Relaxed structures: Ti4CoSn

Films of Ti4CoSn with (101) faces were cut to different thicknesses. Each has the bulk's composition, and bare surfaces. The in-plane lattice was held at the bulk's, and all atoms relaxed.

Ti4CoSn (P4/mcc), relaxed in PBEsol:
{"group": "P4/mcc", "cell": {"a": 6.148, "c": 5.281}, "sites": [["Co", "2a", 0, 0, 0.25], ["Sn", "2c", 0.5, 0.5, 0.25], ["Ti", "8m", 0.1326, 0.3174, 0]]}

Ti4CoSn (P4/mcc), relaxed in r2SCAN+rVV10:
{"group": "P4/mcc", "cell": {"a": 6.192, "c": 5.294}, "sites": [["Co", "2a", 0, 0, 0.25], ["Sn", "2c", 0.5, 0.5, 0.25], ["Ti", "8m", 0.1332, 0.3163, 0]]}

The (101) surface of Ti4CoSn (P4/mcc), 4.0 Å film, relaxed in r2SCAN:
12
Lattice="6.2118 0 0 0 8.1705 0 0 0 15.9435" pbc="T T F"
Sn 3.06 1.483 6.297
Ti 5.133 3.651 6.701
Ti 2.251 6.937 7.067
Ti 2.059 3.966 7.337
Co 6.197 5.866 7.372
Ti 5.109 7.976 7.496
Ti 1.103 1.427 8.447
Co 0.015 3.536 8.571
Ti 4.152 5.436 8.607
Ti 3.961 2.465 8.877
Ti 1.079 5.751 9.243
Sn 3.152 7.919 9.647

The (101) surface of Ti4CoSn (P4/mcc), 4.0 Å film, relaxed in PBEsol:
12
Lattice="6.1477 0 0 0 8.1048 0 0 0 15.9435" pbc="T T F"
Sn 3.01 1.47 6.328
Ti 5.127 3.505 6.755
Ti 2.224 6.895 7.065
Co 6.122 5.768 7.285
Ti 2.04 3.942 7.357
Ti 5.095 7.909 7.495
Ti 1.052 1.418 8.448
Ti 4.107 5.385 8.587
Co 0.026 3.558 8.659
Ti 3.923 2.432 8.878
Ti 1.02 5.821 9.189
Sn 3.137 7.857 9.616

The (101) surface of Ti4CoSn (P4/mcc), 4.0 Å film, relaxed in r2SCAN+rVV10:
12
Lattice="6.1923 0 0 0 8.1465 0 0 0 15.9435" pbc="T T F"
Sn 3.043 1.48 6.303
Ti 5.114 3.64 6.7
Ti 2.247 6.915 7.06
Ti 2.049 3.955 7.337
Co 6.181 5.847 7.367
Ti 5.099 7.959 7.49
Ti 1.093 1.415 8.454
Co 0.012 3.527 8.576
Ti 4.143 5.42 8.607
Ti 3.946 2.46 8.884
Ti 1.079 5.735 9.244
Sn 3.15 7.895 9.641

The (101) surface of Ti4CoSn (P4/mcc), 6.0 Å film, relaxed in r2SCAN:
18
Lattice="6.2118 0 0 0 8.1705 0 0 0 17.9466" pbc="T T F"
Sn 3.012 1.346 6.457
Ti 2.236 6.63 6.714
Ti 5.087 3.526 6.902
Co 0.089 5.608 7.196
Ti 5.475 7.726 7.414
Ti 2.035 3.912 7.578
Ti 0.924 1.53 8.715
Ti 4.038 5.307 8.756
Co 6.18 3.834 8.973
Sn 3.124 7.919 8.973
Ti 4.038 2.361 9.191
Ti 0.924 6.137 9.231
Ti 2.035 3.755 10.368
Ti 5.475 8.112 10.533
Co 0.089 2.059 10.75
Ti 5.087 4.142 11.045
Ti 2.236 1.038 11.233
Sn 3.012 6.322 11.49

The (101) surface of Ti4CoSn (P4/mcc), 6.0 Å film, relaxed in PBEsol:
18
Lattice="6.1477 0 0 0 8.1048 0 0 0 17.9466" pbc="T T F"
Sn 2.958 1.332 6.473
Ti 2.223 6.571 6.742
Ti 5.037 3.443 6.931
Co 0.079 5.539 7.195
Ti 5.436 7.672 7.428
Ti 2.015 3.879 7.595
Ti 0.906 1.488 8.699
Ti 4 5.273 8.757
Co 6.116 3.803 8.973
Sn 3.102 7.855 8.973
Ti 4 2.332 9.19
Ti 0.906 6.117 9.248
Ti 2.015 3.727 10.352
Ti 5.436 8.039 10.519
Co 0.079 2.067 10.752
Ti 5.037 4.163 11.016
Ti 2.223 1.035 11.204
Sn 2.958 6.273 11.473

The (101) surface of Ti4CoSn (P4/mcc), 6.0 Å film, relaxed in r2SCAN+rVV10:
18
Lattice="6.1923 0 0 0 8.1465 0 0 0 17.9466" pbc="T T F"
Sn 2.995 1.346 6.461
Ti 2.21 6.625 6.715
Ti 5.101 3.482 6.893
Co 0.074 5.587 7.198
Ti 5.453 7.712 7.401
Ti 2.03 3.904 7.578
Ti 0.919 1.514 8.711
Ti 4.037 5.288 8.755
Co 6.166 3.822 8.973
Sn 3.121 7.896 8.973
Ti 4.037 2.357 9.192
Ti 0.919 6.131 9.236
Ti 2.03 3.741 10.369
Ti 5.453 8.08 10.545
Co 0.074 2.058 10.749
Ti 5.101 4.163 11.054
Ti 2.21 1.02 11.231
Sn 2.995 6.299 11.486

The (101) surface of Ti4CoSn (P4/mcc), 8.0 Å film, relaxed in r2SCAN:
24
Lattice="6.2118 0 0 0 8.1705 0 0 0 19.9497" pbc="T T F"
Sn 2.783 1.327 6.411
Ti 2.098 6.479 6.689
Ti 5.189 3.289 6.902
Co 0.019 5.559 7.249
Ti 5.485 7.759 7.352
Ti 1.995 3.837 7.75
Ti 4.152 5.293 8.578
Ti 0.762 1.462 8.786
Sn 3.065 7.943 8.809
Co 6.142 3.733 8.974
Ti 4.084 2.324 9.242
Ti 0.896 6.13 9.34
Ti 5.316 7.974 10.61
Ti 2.128 3.609 10.707
Co 0.07 2.2 10.976
Sn 3.147 6.16 11.141
Ti 5.45 4.471 11.163
Ti 2.06 0.64 11.371
Ti 4.217 2.096 12.2
Ti 0.727 6.344 12.598
Co 6.192 0.374 12.7
Ti 1.023 2.643 13.047
Ti 4.114 7.624 13.261
Sn 3.428 4.606 13.538

The (101) surface of Ti4CoSn (P4/mcc), 8.0 Å film, relaxed in PBEsol:
24
Lattice="6.1477 0 0 0 8.1048 0 0 0 19.9497" pbc="T T F"
Sn 2.76 1.331 6.438
Ti 2.122 6.439 6.718
Ti 5.131 3.207 6.946
Co 0.051 5.484 7.236
Ti 5.435 7.692 7.369
Ti 1.99 3.809 7.777
Ti 4.137 5.272 8.593
Ti 0.741 1.409 8.771
Sn 3.046 7.89 8.834
Co 6.097 3.709 8.993
Ti 4.041 2.316 9.256
Ti 0.879 6.102 9.338
Ti 5.269 7.888 10.612
Ti 2.106 3.569 10.693
Co 0.051 2.176 10.957
Sn 3.101 6.1 11.116
Ti 5.407 4.476 11.179
Ti 2.01 0.613 11.357
Ti 4.157 2.076 12.173
Ti 0.712 6.298 12.581
Co 6.096 0.401 12.713
Ti 1.016 2.678 13.004
Ti 4.025 7.55 13.232
Sn 3.387 4.554 13.512

The (101) surface of Ti4CoSn (P4/mcc), 8.0 Å film, relaxed in r2SCAN+rVV10:
24
Lattice="6.1923 0 0 0 8.1465 0 0 0 19.9497" pbc="T T F"
Sn 2.776 1.327 6.421
Ti 2.103 6.466 6.69
Ti 5.176 3.269 6.905
Co 0.022 5.538 7.245
Ti 5.465 7.739 7.346
Ti 1.991 3.827 7.752
Ti 4.144 5.279 8.584
Ti 0.759 1.447 8.784
Sn 3.06 7.92 8.815
Co 6.128 3.725 8.979
Ti 4.073 2.318 9.247
Ti 0.891 6.119 9.335
Ti 5.301 7.943 10.614
Ti 2.119 3.598 10.703
Co 0.064 2.191 10.971
Sn 3.132 6.142 11.134
Ti 5.434 4.468 11.165
Ti 2.048 0.636 11.366
Ti 4.202 2.088 12.197
Ti 0.727 6.323 12.604
Co 6.17 0.378 12.705
Ti 1.016 2.646 13.045
Ti 4.089 7.596 13.259
Sn 3.416 4.589 13.528
